Relaxed surfaces of Ba3P2O8 (R-3m)

Miller indices refer to the conventional cell with roughly a = 5.6 Å, c = 21.1 Å. A slab's termination, or an adsorbate's site, needn't be the most stable one. Unless it was free, the lattice is the bulk crystal's, which may come from another functional.

A (0001) slab (6 Ba, 16 O and 4 P atoms), relaxed in r2SCAN:
26
Lattice="5.6126 0 0 -2.8063 4.8606 0 0 0 28.067" pbc="T T F"
Ba 0 0 8.035
O 2.806 0.169 8.436
O 1.55 2.346 8.436
O 4.063 2.346 8.436
P 2.806 1.62 8.973
O 2.806 1.62 10.516
Ba 0 3.24 10.49
O 0 0 10.554
P 0 0 12.097
O 0 1.46 12.613
O -1.542 4.131 12.613
O 1.542 4.131 12.613
Ba 2.806 1.62 13.145
Ba 0 3.24 14.922
O 1.265 0.73 15.454
O 4.348 0.73 15.454
O 2.806 3.4 15.454
P 0 0 15.97
O 0 0 17.513
Ba 2.806 1.62 17.577
O 0 3.24 17.551
P 0 3.24 19.094
O -1.256 2.515 19.631
O 1.256 2.515 19.631
O 0 4.691 19.631
Ba 0 0 20.032
